Relaxed structures from a DFT study of interstitial H near the interface of Hf0.5Zr0.5O2/SiO2 on Si(001)

They can include metastable forms and reference structures, such as a clean host or a free molecule. Learned potentials proposed many of the starting structures, and made any amorphous part.

A periodic cell (H5Hf17O130Si122Zr16, charge -1), relaxed in r2SCAN:
290
Lattice="10.8885 0 0 0 10.8885 0 1.0861 -0.355 38.0228" pbc="T T T"
O 2.901 2.69 0.178
O 8.42 8.166 0.244
Si 4.073 3.825 0.27
Si 2.089 7.015 0.339
Si 9.579 9.31 0.31
Si 1.653 1.672 0.436
Si 4.18 9.371 0.413
Si 7.336 6.974 0.468
Si 7.587 1.792 0.576
Si 9.277 3.55 0.626
Si 0.338 8.122 1.544
Si 2.91 0.022 1.636
Si 5.74 2.775 1.644
Si 8.556 0.025 1.748
Si 3.095 5.441 1.716
Si 5.72 8.164 1.713
Si 8.405 5.377 1.796
Si 0.178 2.726 1.88
Si 4.349 1.366 2.981
Si 9.871 6.783 3.006
Si 1.611 9.502 3.014
Si 7.1 9.552 3.043
Si 1.633 4.139 3.077
Si 7 4.099 3.148
Si 4.419 6.786 3.114
Si 9.85 1.285 3.231
Si 5.699 0.008 4.388
Si 3 2.723 4.383
Si 2.994 8.166 4.394
Si 8.474 8.151 4.37
Si 8.411 2.704 4.455
Si 0.287 5.472 4.451
Si 5.715 5.455 4.532
Si 0.327 10.811 4.506
Si 1.672 1.358 5.796
Si 7.044 1.35 5.79
Si 4.319 4.071 5.807
Si 9.796 4.084 5.79
Si 1.639 6.829 5.792
Si 7.123 6.825 5.809
Si 4.352 9.53 5.774
Si 9.797 9.481 5.807
Si 8.424 -0.016 7.125
Si 0.275 2.714 7.142
Si 5.696 2.717 7.148
Si 2.975 5.455 7.148
Si 5.726 8.178 7.148
Si 3.012 0.004 7.171
Si 8.452 5.441 7.176
Si 0.268 8.142 7.173
Si 9.774 1.35 8.49
Si 4.368 1.372 8.537
Si 1.618 4.103 8.506
Si 7.055 4.072 8.51
Si 4.353 6.799 8.505
Si 1.625 9.518 8.511
Si 7.085 9.538 8.519
Si 9.8 6.798 8.553
Si 11.11 -0.032 9.847
Si 5.745 0.018 9.883
Si 8.4 2.696 9.866
Si 3.005 2.772 9.858
Si 5.701 5.434 9.878
Si 11.149 5.43 9.901
Si 3.002 8.169 9.87
Si 8.421 8.167 9.897
Si 1.608 1.372 11.099
Si 9.73 4.074 11.216
Si 1.633 6.812 11.233
Si 7.036 6.807 11.242
Si 4.397 9.534 11.211
Si 7.075 1.353 11.305
Si 4.365 4.098 11.294
Si 9.756 9.529 11.288
Si 3.01 0.076 12.43
Si 11.102 2.647 12.461
Si 8.38 5.448 12.599
Si 3.008 5.509 12.626
Si 5.719 8.18 12.642
Si 11.156 8.162 12.601
Si 8.374 -0.045 12.716
Si 5.724 2.722 12.682
Si 1.569 4.038 13.735
Si 1.705 9.601 13.777
Si 4.321 1.309 13.958
Si 9.817 1.322 13.96
Si 9.771 6.806 13.952
Si 7.047 4.117 14.064
Si 4.287 6.931 14.062
Si 7.036 9.478 14.168
Si 2.661 2.514 15.093
Si 10.975 5.177 15.101
Si 0.589 0.178 15.193
Si 8.758 2.96 15.233
Si 5.872 5.776 15.329
Si 3.312 8.78 15.264
Si 5.136 10.399 15.269
Si 8.271 7.845 15.469
O 1.606 1.382 15.622
O 9.884 4.074 15.704
O 7.094 6.76 15.788
H 0.884 5.809 16.174
O 3.073 3.321 16.438
O 8.203 2.19 16.563
O 11.233 10.256 16.598
H 5.425 -0.057 16.666
O 5.082 5.453 16.716
O 2.528 8.676 16.733
O 8.948 8.133 16.94
Si 1.314 9.381 17.587
O 6.489 3.629 17.833
Si 7.847 2.768 18.041
Si 2.589 3.392 17.986
O 10.036 5.941 17.968
O 1.065 3.997 18.077
Si 5.304 4.694 18.122
Si 9.8 7.532 18.2
O 11.248 8.255 18.247
O 9.219 3.514 18.527
O 2.663 1.92 18.618
O 3.827 4.233 18.644
Si 10.504 4.533 18.651
O 1.979 10.286 18.748
O 7.365 1.609 19.029
O 5.928 5.627 19.281
Si 2.058 0.789 19.594
O 8.988 7.777 19.603
O 11.431 1.29 19.922
O 6.59 10.158 20
O 10.74 4.815 20.212
Si 7.472 0.619 20.299
O 9.075 0.326 20.407
Si 6.347 5.282 20.813
O 2.911 0.634 20.945
Si 10.331 1.079 21.066
O 7.799 4.639 21.077
Si 9.178 8.069 21.199
O 5.248 4.242 21.437
Hf 5.948 8.897 21.359
O 6.328 6.767 21.481
O 10.37 9.029 21.501
O 7.051 1.254 21.707
O 3.218 5.826 21.652
Zr 9.708 4.538 21.828
O 9.977 2.474 21.884
O 4.088 8.311 21.865
O 7.846 8.666 22.022
O 9.316 6.676 22.069
O 1.504 7.749 22.146
O 2.83 3.204 22.194
Si 3.855 4.44 22.206
O 10.933 0.331 22.37
Si 2.974 7.25 22.369
O 5.315 10.374 22.616
Hf 3.151 1.121 22.87
Zr 11.521 9.279 23.126
O 11.273 4.85 23.163
Zr 7.564 6.721 23.334
O 2.518 10.031 23.337
Hf 6.505 0.926 23.608
O 4.875 2.052 23.628
O 1.534 1.87 23.743
O 6.426 5.111 23.788
O 3.788 4.704 23.85
O 8.822 4.918 23.929
Hf 10.377 1.604 23.976
O 8.349 2.034 24.03
O 3.292 7.276 24.044
O 5.834 7.702 24.03
Hf 1.832 3.869 24.201
Zr 4.371 9.276 24.168
O 11.419 7.851 24.674
O 10.558 -0.205 24.771
Zr 10.378 6.035 24.8
O 8.69 7.489 24.826
O 6.204 10.188 24.923
Zr 7.458 3.676 25.015
Hf 4.992 6.011 24.976
O 3.689 0.412 25.125
O 10.94 3.142 25.283
O 1.352 5.51 25.509
O 6.521 1.719 25.623
O 2.668 3.05 25.908
O 5.55 4.115 25.865
Zr 4.535 2.289 26.023
Hf 2.083 7.365 26.021
O 3.648 8.792 26.068
O 6.653 6.295 26.322
O 3.712 6.09 26.517
O 8.569 9.746 26.572
O 9.724 6.012 26.675
Hf 8.239 7.595 26.836
Hf 10.448 10.49 26.821
Zr 6.74 10.621 26.827
O 1.397 0.824 26.878
O 7.949 3.764 26.928
O 1.167 9.14 26.894
Zr 2.939 10.481 26.956
O 9.872 1.523 27.084
Hf 0.855 2.751 27.189
O 4.722 0.694 27.439
O 6.481 8.756 27.646
Zr 6.408 4.869 27.861
O 4.938 3.299 28.113
O 1.797 6.91 28.07
O 7.294 1.092 28.243
O 9.838 7.916 28.151
O 2.247 3.71 28.33
O 10.332 3.961 28.292
Hf 8.818 2.529 28.469
Zr 3.189 5.507 28.496
O 7.889 6.184 28.592
Hf 9.827 5.876 28.878
O 5.118 6.264 28.884
O 2.659 9.724 28.926
O 10.513 10.359 28.895
Zr 11.591 8.532 29.06
Zr 5.594 1.747 29.294
O 11.709 1.87 29.377
O 7.195 3.473 29.454
Hf 5.769 8.182 29.465
O 5.423 10.428 29.755
O 3.661 1.471 29.921
O 10.976 6.934 30.209
O 9.176 1.902 30.348
Hf 2.253 2.941 30.276
O 2.771 5.043 30.354
Hf 3.584 10.333 30.542
O 7.281 8.102 30.604
Zr 10.798 0.501 30.651
O 4.319 8.394 30.814
O 9.388 4.706 30.872
O 11.639 9.384 30.953
O 5.734 2.517 31.297
Zr 7.787 3.278 31.505
O 0.908 3.716 31.63
O 1.856 0.878 31.684
O 3.361 3.325 32.132
Si 10.477 4.537 32.062
Si 7.605 8.362 32.169
O 9.747 0.065 32.321
O 6.924 4.873 32.311
Hf 11.088 7.916 32.282
O 2.202 7.318 32.354
O 9.092 7.899 32.44
Zr 2.461 5.258 32.488
O 4.338 5.955 32.509
O 7.315 9.921 32.511
Si 4.713 2.592 32.574
O 3.184 9.808 32.614
O 7.704 1.701 32.717
O 11.093 5.858 32.728
O 4.208 1.086 32.934
Hf 4.051 7.835 32.891
Si 8.304 0.238 33.015
Si 2.71 0.414 33.018
O 6.433 7.503 33.014
O 9.771 3.597 33.226
Si 6.582 5.879 33.527
O 5.354 3.254 33.916
O 11.294 8.864 34.039
O 1.987 0.623 34.422
O 7.965 5.841 34.383
O 2.408 5.215 34.495
H 5.571 5.665 34.544
O 8.303 0.121 34.65
O 3.662 7.532 34.833
Si 10.102 3.412 34.85
O 11.567 2.715 35.162
O 8.826 2.591 35.409
Si 2.003 1.805 35.538
O 3.509 2.433 35.465
Si 5.115 2.759 35.451
O 10.066 4.874 35.541
Si 2.632 6.458 35.493
O 9.608 7.51 35.502
Si 11.024 8.3 35.508
O 6.254 1.59 35.634
Si 8.942 6.059 35.61
Si 7.869 1.295 35.664
O 1.263 7.224 35.905
O 5.438 3.788 36.69
O 10.983 9.363 36.775
O 1.924 1.151 37.029
O 3.034 5.843 36.964
O 8.106 5.983 37.018
O 8.229 0.797 37.157
H 5.907 9.61 37.234
H 10.905 3.581 37.335
O 4.176 7.889 37.965

A periodic cell (H5Hf17O130Si122Zr16, charge +1), relaxed in r2SCAN:
290
Lattice="10.8885 0 0 0 10.8885 0 1.0861 -0.355 38.0228" pbc="T T T"
O 2.883 2.71 0.119
O 8.378 8.119 0.187
Si 4.058 3.84 0.294
Si 9.534 9.262 0.285
Si 1.621 1.717 0.433
Si 2.053 7.043 0.381
Si 4.149 9.382 0.422
Si 7.268 6.98 0.539
Si 7.547 1.793 0.581
Si 9.221 3.573 0.615
Si 2.867 0.041 1.621
Si 0.296 8.134 1.564
Si 8.532 0.016 1.718
Si 5.71 2.777 1.659
Si 3.066 5.453 1.725
Si 8.363 5.38 1.822
Si 5.678 8.197 1.754
Si 0.141 2.762 1.866
Si 4.309 1.373 2.985
Si 9.835 6.787 3.021
Si 1.578 9.525 3.015
Si 1.6 4.154 3.083
Si 4.385 6.798 3.132
Si 7.081 9.573 3.056
Si 9.823 1.291 3.205
Si 6.964 4.099 3.168
Si 5.672 0.025 4.393
Si 2.968 2.733 4.386
Si 2.957 8.182 4.398
Si 8.446 8.164 4.382
Si 8.386 2.701 4.451
Si 0.26 5.484 4.461
Si 5.684 5.463 4.543
Si 0.296 10.831 4.504
Si 1.645 1.368 5.799
Si 7.019 1.36 5.795
Si 4.289 4.078 5.812
Si 9.771 4.086 5.788
Si 1.612 6.843 5.799
Si 7.096 6.833 5.815
Si 4.327 9.539 5.774
Si 9.774 9.495 5.809
Si 8.399 -0.006 7.127
Si 0.251 2.723 7.145
Si 2.95 5.467 7.15
Si 2.989 0.014 7.17
Si 5.673 2.727 7.15
Si 8.429 5.446 7.175
Si 0.243 8.156 7.176
Si 5.701 8.187 7.151
Si 4.349 1.377 8.536
Si 9.752 1.358 8.491
Si 1.597 4.112 8.506
Si 7.034 4.081 8.511
Si 4.331 6.806 8.507
Si 1.606 9.527 8.512
Si 7.063 9.545 8.518
Si 9.779 6.805 8.55
Si 11.091 -0.024 9.845
Si 5.727 0.023 9.882
Si 8.38 2.705 9.865
Si 2.988 2.781 9.851
Si 5.683 5.443 9.877
Si 11.131 5.44 9.899
Si 2.984 8.177 9.87
Si 8.402 8.175 9.893
Si 1.594 1.379 11.09
Si 9.714 4.083 11.21
Si 1.616 6.819 11.233
Si 7.021 6.816 11.239
Si 4.384 9.535 11.211
Si 7.059 1.358 11.302
Si 4.349 4.102 11.289
Si 9.738 9.535 11.284
Si 2.998 0.083 12.42
Si 11.089 2.654 12.449
Si 2.994 5.512 12.62
Si 8.37 5.461 12.592
Si 5.708 8.182 12.645
Si 11.14 8.171 12.597
Si 8.359 -0.039 12.713
Si 5.708 2.726 12.675
Si 1.555 4.04 13.727
Si 1.696 9.607 13.766
Si 9.812 1.327 13.948
Si 4.309 1.31 13.951
Si 7.041 4.123 14.047
Si 9.759 6.815 13.953
Si 4.279 6.92 14.061
Si 7.024 9.484 14.17
Si 2.649 2.514 15.079
Si 10.966 5.183 15.092
Si 0.584 0.185 15.182
Si 8.757 2.974 15.207
Si 3.303 8.77 15.242
Si 5.873 5.769 15.325
Si 5.119 10.398 15.264
Si 8.258 7.849 15.472
O 1.596 1.389 15.636
O 9.876 4.084 15.711
O 7.082 6.764 15.793
H 0.872 5.812 16.172
O 3.079 3.336 16.418
O 8.194 2.204 16.539
O 11.219 10.247 16.584
H 5.395 -0.058 16.666
O 5.118 5.418 16.732
O 2.509 8.643 16.71
O 8.924 8.121 16.962
Si 1.301 9.356 17.549
O 6.486 3.576 17.923
Si 7.867 2.738 18.027
Si 2.598 3.39 17.958
O 10.031 5.927 17.986
O 1.073 3.984 18.079
Si 5.31 4.664 18.134
Si 9.795 7.519 18.197
O 11.237 8.249 18.25
O 9.229 3.49 18.54
O 2.675 1.908 18.578
Si 10.51 4.513 18.633
O 3.827 4.218 18.654
O 1.98 10.257 18.715
O 7.455 1.527 18.992
O 5.923 5.599 19.314
Si 2.064 0.767 19.523
O 9.009 7.746 19.634
O 11.447 1.274 19.896
O 6.646 10.104 19.995
O 10.748 4.783 20.21
Si 7.522 0.571 20.272
O 9.113 0.261 20.473
Si 6.359 5.221 20.824
O 2.926 0.606 20.882
Si 10.385 1.04 21.062
O 7.817 4.598 21.114
Si 9.199 8.02 21.222
Hf 5.985 8.822 21.31
O 5.282 4.169 21.472
O 6.333 6.692 21.533
O 10.373 8.99 21.572
O 7.064 1.241 21.664
O 3.258 5.77 21.712
Zr 9.732 4.496 21.808
O 10.026 2.427 21.903
O 4.135 8.256 21.959
O 7.848 8.597 22.038
O 9.348 6.63 22.108
O 2.834 3.161 22.193
Si 3.887 4.371 22.228
O 1.537 7.688 22.196
O 11.05 0.309 22.357
Si 3.007 7.19 22.421
O 5.406 10.286 22.594
Hf 3.124 1.061 22.781
Zr 0.676 9.244 23.14
O 11.297 4.817 23.176
Zr 7.578 6.649 23.346
O 2.57 9.99 23.312
Hf 6.57 0.873 23.545
O 4.876 1.95 23.593
O 1.59 1.836 23.784
O 3.838 4.587 23.896
O 6.451 5.024 23.864
Hf 10.425 1.57 23.954
O 8.401 1.986 24.029
O 8.851 4.887 23.967
O 3.324 7.196 24.098
O 5.866 7.619 24.101
Zr 4.43 9.207 24.148
Hf 1.838 3.844 24.209
O 11.463 7.849 24.724
Zr 10.42 6.038 24.774
O 8.71 7.472 24.832
O 10.605 10.656 24.781
O 6.242 10.166 24.91
Hf 5.022 5.94 25.024
O 3.705 0.34 25.122
Zr 7.513 3.63 25.056
O 10.968 3.094 25.296
O 1.379 5.486 25.515
O 6.562 1.694 25.57
Zr 4.519 2.231 25.753
O 2.679 3.039 25.969
O 5.579 4.043 25.987
Hf 2.134 7.332 26.057
O 3.691 8.772 26.08
O 6.682 6.297 26.373
O 3.757 6.044 26.577
O 8.618 9.751 26.585
O 9.763 6.006 26.663
Zr 6.824 -0.23 26.781
Hf 8.288 7.589 26.827
Hf 10.521 10.458 26.821
O 1.439 0.801 26.917
O 1.248 9.133 26.931
O 7.978 3.761 26.974
Zr 3.014 10.488 26.951
O 9.911 1.482 27.113
Hf 0.899 2.741 27.187
O 4.688 0.92 27.407
O 6.484 8.82 27.61
Zr 6.468 4.939 27.933
O 1.868 6.88 28.107
O 9.937 7.919 28.123
O 7.258 1.144 28.241
O 10.366 3.932 28.273
Hf 8.85 2.52 28.445
O 2.195 3.786 28.413
O 4.855 3.683 28.501
Zr 3.335 5.485 28.547
O 7.994 6.178 28.612
Hf 9.926 5.87 28.823
O 5.18 6.425 28.934
O 10.58 10.337 28.93
Zr 11.686 8.515 29.049
O 2.757 9.701 28.954
Zr 5.571 1.898 29.242
O 0.876 1.862 29.423
Hf 5.754 8.352 29.435
O 7.241 3.454 29.468
O 5.379 10.479 29.72
O 3.691 1.503 29.962
O 11.057 6.925 30.221
Hf 2.308 2.942 30.265
O 9.216 1.897 30.355
O 7.378 8.249 30.419
O 2.895 5.109 30.486
Hf 3.582 10.374 30.581
Zr 10.839 0.491 30.654
O 9.455 4.695 30.805
O 4.409 8.475 30.989
O 0.884 9.367 30.98
O 5.762 2.568 31.332
Zr 7.855 3.222 31.468
O 1.922 0.871 31.688
O 0.937 3.698 31.662
Si 10.467 4.509 32.028
Si 7.692 8.452 31.982
O 3.398 3.383 32.204
O 7.099 4.977 32.166
Hf 11.125 7.9 32.225
O 9.142 7.885 32.289
O 9.826 0.099 32.366
O 2.384 7.209 32.37
O 7.404 9.976 32.399
Zr 2.311 5.17 32.468
Si 4.758 2.623 32.615
O 7.736 1.704 32.719
O 11.146 5.811 32.722
O 6.499 7.602 32.805
O 3.176 9.848 32.781
Si 8.361 0.255 33.023
O 4.229 1.121 32.971
Hf 4.025 8.039 33.023
Si 2.712 0.494 33.077
O 9.718 3.596 33.165
Si 6.577 5.999 33.241
O 4.888 5.942 33.316
O 5.386 3.336 33.946
H 4.43 5.423 34.015
O 11.222 8.764 34.002
O 1.907 0.755 34.413
O 2.683 5.255 34.447
O 8.245 0.074 34.641
O 7.347 5.88 34.629
Si 9.995 3.43 34.824
O 3.481 7.682 34.897
O 11.528 2.879 35.128
O 8.785 2.521 35.345
O 3.477 2.518 35.416
O 9.736 4.912 35.397
O 9.351 7.487 35.36
Si 10.84 8.166 35.448
Si 1.953 1.93 35.547
Si 5.101 2.783 35.482
Si 2.533 6.492 35.514
O 6.198 1.572 35.6
Si 8.62 6.076 35.633
Si 7.811 1.25 35.666
O 11.892 6.959 35.7
O 5.44 3.816 36.695
O 10.935 9.209 36.705
O 1.867 1.254 37.01
O 2.921 5.914 36.971
O 7.952 5.989 37.097
O 8.172 0.792 37.155
H 5.881 9.597 37.23
H 10.792 3.63 37.303
O 4.159 7.886 37.955

A periodic cell (H5Hf17O130Si122Zr16, charge +1), relaxed in HSE06:
290
Lattice="10.8885 0 0 0 10.8885 0 1.0861 -0.355 38.0228" pbc="T T T"
O 2.873 2.713 0.13
O 8.331 8.098 0.201
Si 4.039 3.845 0.316
Si 9.466 9.256 0.281
Si 1.619 1.717 0.447
Si 2.012 7.064 0.438
Si 4.113 9.389 0.449
Si 7.207 6.968 0.516
Si 7.506 1.794 0.591
Si 9.177 3.567 0.634
Si 2.841 0.048 1.649
Si 0.241 8.152 1.581
Si 8.484 0.01 1.722
Si 5.678 2.779 1.682
Si 3.033 5.452 1.746
Si 8.312 5.382 1.817
Si 5.642 8.191 1.762
Si 0.112 2.757 1.86
Si 4.277 1.38 3.005
Si 9.785 6.79 3.021
Si 1.535 9.534 3.028
Si 1.56 4.152 3.09
Si 4.351 6.8 3.147
Si 7.04 9.57 3.064
Si 9.789 1.288 3.199
Si 6.931 4.105 3.179
Si 5.638 0.026 4.401
Si 2.931 2.739 4.396
Si 8.357 2.703 4.447
Si 2.919 8.186 4.402
Si 8.407 8.165 4.387
Si 0.217 5.487 4.457
Si 0.258 10.839 4.512
Si 5.65 5.466 4.555
Si 1.609 1.373 5.805
Si 6.989 1.364 5.793
Si 4.254 4.081 5.819
Si 9.736 4.088 5.786
Si 1.573 6.844 5.795
Si 7.062 6.837 5.821
Si 4.291 9.542 5.777
Si 9.738 9.497 5.811
Si 8.367 -0.002 7.125
Si 0.217 2.73 7.144
Si 5.642 2.729 7.148
Si 2.914 5.473 7.148
Si 2.956 0.018 7.17
Si 8.398 5.449 7.174
Si 0.211 8.159 7.174
Si 5.666 8.192 7.15
Si 4.319 1.38 8.533
Si 9.72 1.363 8.486
Si 1.565 4.117 8.502
Si 7.003 4.083 8.506
Si 4.298 6.811 8.502
Si 9.749 6.808 8.546
Si 1.575 9.53 8.507
Si 7.032 9.549 8.514
Si 11.061 -0.02 9.835
Si 2.959 2.787 9.843
Si 5.699 0.027 9.877
Si 8.351 2.709 9.859
Si 5.652 5.448 9.867
Si 11.103 5.445 9.893
Si 2.956 8.184 9.864
Si 8.373 8.179 9.884
Si 1.565 1.382 11.076
Si 9.688 4.088 11.201
Si 1.59 6.825 11.224
Si 6.992 6.819 11.225
Si 4.359 9.538 11.205
Si 7.031 1.362 11.294
Si 4.321 4.108 11.277
Si 9.71 9.54 11.272
Si 2.972 0.091 12.404
Si 11.064 2.657 12.434
Si 2.972 5.521 12.608
Si 8.344 5.468 12.576
Si 5.686 8.184 12.635
Si 11.114 8.178 12.582
Si 8.335 -0.036 12.7
Si 5.681 2.734 12.661
Si 1.534 4.046 13.706
Si 1.674 9.613 13.747
Si 4.284 1.316 13.932
Si 9.788 1.329 13.932
Si 9.734 6.823 13.933
Si 7.018 4.129 14.027
Si 4.262 6.923 14.053
Si 7.008 9.483 14.155
Si 2.628 2.525 15.062
Si 10.939 5.186 15.063
Si 0.567 0.193 15.162
Si 8.73 2.977 15.187
Si 3.287 8.779 15.216
Si 5.099 10.402 15.232
Si 5.863 5.773 15.316
Si 8.246 7.854 15.466
O 1.571 1.402 15.601
O 9.846 4.091 15.67
O 7.068 6.773 15.77
H 0.836 5.808 16.151
O 3.051 3.341 16.403
O 8.176 2.214 16.523
H 5.373 -0.06 16.635
O 11.216 10.263 16.566
O 5.135 5.409 16.729
O 2.506 8.667 16.689
O 8.915 8.113 16.956
Si 1.301 9.377 17.531
Si 2.589 3.403 17.947
O 6.477 3.556 17.933
Si 7.869 2.739 18.017
O 10.043 5.944 17.999
O 1.072 4.008 18.08
Si 5.316 4.658 18.133
Si 9.8 7.534 18.194
O 11.237 8.269 18.225
O 9.226 3.508 18.505
O 2.656 1.924 18.569
O 3.826 4.221 18.634
Si 10.506 4.523 18.634
O 1.978 10.275 18.698
O 7.49 1.526 18.991
O 5.933 5.584 19.315
Si 2.061 0.779 19.515
O 9.037 7.771 19.64
O 11.444 1.271 19.901
O 6.658 10.114 20.001
O 10.724 4.761 20.215
Si 7.532 0.579 20.279
O 9.118 0.267 20.5
Si 6.369 5.221 20.828
O 2.929 0.626 20.868
Si 10.393 1.044 21.076
O 7.82 4.595 21.131
Si 9.213 8.018 21.233
Hf 6.002 8.821 21.309
O 5.282 4.186 21.477
O 6.346 6.692 21.531
O 10.373 8.983 21.626
O 7.063 1.25 21.666
O 3.262 5.794 21.717
Zr 9.731 4.496 21.822
O 10.039 2.43 21.916
O 4.158 8.271 21.958
O 7.859 8.582 22.04
O 9.347 6.619 22.101
O 2.846 3.187 22.203
Si 3.892 4.398 22.233
O 1.564 7.727 22.196
O 11.064 0.314 22.365
Si 3.026 7.217 22.423
O 5.453 10.267 22.616
Hf 3.121 1.08 22.77
O 11.285 4.816 23.187
Zr 0.703 9.262 23.151
Zr 7.588 6.653 23.347
O 2.602 10.009 23.314
Hf 6.582 0.879 23.551
O 4.872 1.932 23.6
O 1.596 1.857 23.772
O 3.849 4.616 23.893
O 6.47 5.035 23.873
Hf 10.44 1.584 23.962
O 8.411 2.003 24.041
O 8.856 4.897 23.976
O 3.343 7.227 24.097
O 5.883 7.623 24.105
Hf 1.85 3.862 24.215
Zr 4.45 9.22 24.158
O 11.468 7.861 24.715
O 10.633 -0.216 24.788
Zr 10.424 6.049 24.771
O 8.718 7.461 24.83
O 6.239 10.184 24.94
Hf 5.047 5.945 25.028
Zr 7.514 3.638 25.065
O 3.71 0.346 25.151
O 10.998 3.094 25.305
O 1.382 5.508 25.499
O 6.566 1.711 25.561
Zr 4.532 2.214 25.756
O 2.704 3.047 25.958
O 5.589 4.045 25.991
Hf 2.141 7.352 26.047
O 3.7 8.787 26.078
O 6.699 6.293 26.387
O 3.754 6.056 26.557
O 8.634 9.767 26.584
O 9.788 6.018 26.659
Zr 6.842 -0.233 26.798
Hf 8.308 7.591 26.831
Hf 10.542 10.468 26.828
O 1.469 0.803 26.936
O 1.268 9.143 26.935
O 7.987 3.762 26.973
Zr 3.032 10.491 26.966
O 9.947 1.491 27.123
Hf 0.924 2.741 27.189
O 4.708 0.928 27.412
O 6.529 8.826 27.626
Zr 6.503 4.937 27.941
O 1.895 6.888 28.1
O 9.964 7.924 28.117
O 7.271 1.157 28.236
O 10.39 3.935 28.274
O 2.231 3.784 28.411
Hf 8.873 2.523 28.451
O 4.902 3.685 28.523
Zr 3.358 5.489 28.492
O 8.024 6.178 28.609
Hf 9.957 5.88 28.817
O 5.186 6.419 28.903
O 10.611 10.341 28.934
Zr 11.706 8.527 29.048
O 2.765 9.703 28.958
Zr 5.605 1.903 29.253
Hf 5.77 8.343 29.444
O 0.917 1.863 29.457
O 7.291 3.473 29.481
O 5.395 10.46 29.705
O 3.742 1.502 29.977
O 11.078 6.944 30.207
O 9.253 1.889 30.343
Hf 2.353 2.941 30.266
O 2.911 5.145 30.442
O 7.36 8.209 30.465
Hf 3.606 10.365 30.586
Zr 10.866 0.489 30.659
O 9.548 4.683 30.853
O 4.419 8.476 30.985
O 0.888 9.37 30.976
O 5.836 2.532 31.334
Zr 7.918 3.261 31.476
O 1.972 0.866 31.697
O 1.074 3.728 31.703
Si 7.699 8.425 32.022
Si 10.594 4.516 32.057
O 3.501 3.413 32.161
O 7.069 4.955 32.177
Hf 11.138 7.888 32.223
O 9.155 7.857 32.285
O 9.861 0.115 32.371
Zr 2.539 5.253 32.383
O 2.411 7.257 32.383
O 7.452 9.97 32.398
Si 4.832 2.635 32.609
O 7.805 1.73 32.709
O 11.284 5.824 32.714
O 3.259 9.871 32.784
O 6.491 7.617 32.859
Si 8.391 0.266 33.015
O 4.266 1.168 33.023
O 4.725 5.974 33.04
Hf 4.113 8 33.024
Si 2.771 0.5 33.081
O 9.814 3.602 33.177
Si 6.38 5.96 33.196
O 5.413 3.357 33.957
O 11.159 8.75 34.01
O 1.961 0.791 34.413
O 8.222 0.088 34.634
O 2.525 5.203 34.6
O 7.182 5.862 34.608
Si 9.981 3.446 34.836
O 3.447 7.663 34.901
H 2.876 4.409 35.044
O 11.514 2.89 35.189
O 8.784 2.512 35.335
O 9.26 7.466 35.335
O 3.422 2.695 35.417
O 9.625 4.917 35.383
Si 10.737 8.165 35.442
Si 5.109 2.826 35.484
O 6.175 1.593 35.611
Si 1.942 1.94 35.557
Si 8.479 6.069 35.582
Si 2.478 6.58 35.591
Si 7.794 1.26 35.659
O 11.832 6.999 35.74
O 5.427 3.827 36.722
O 10.825 9.211 36.7
O 1.914 1.235 37
O 2.864 5.95 37.019
O 7.862 6.008 37.075
O 8.136 0.816 37.157
H 10.722 3.63 37.316
H 5.834 9.6 37.25
O 4.108 7.904 37.997
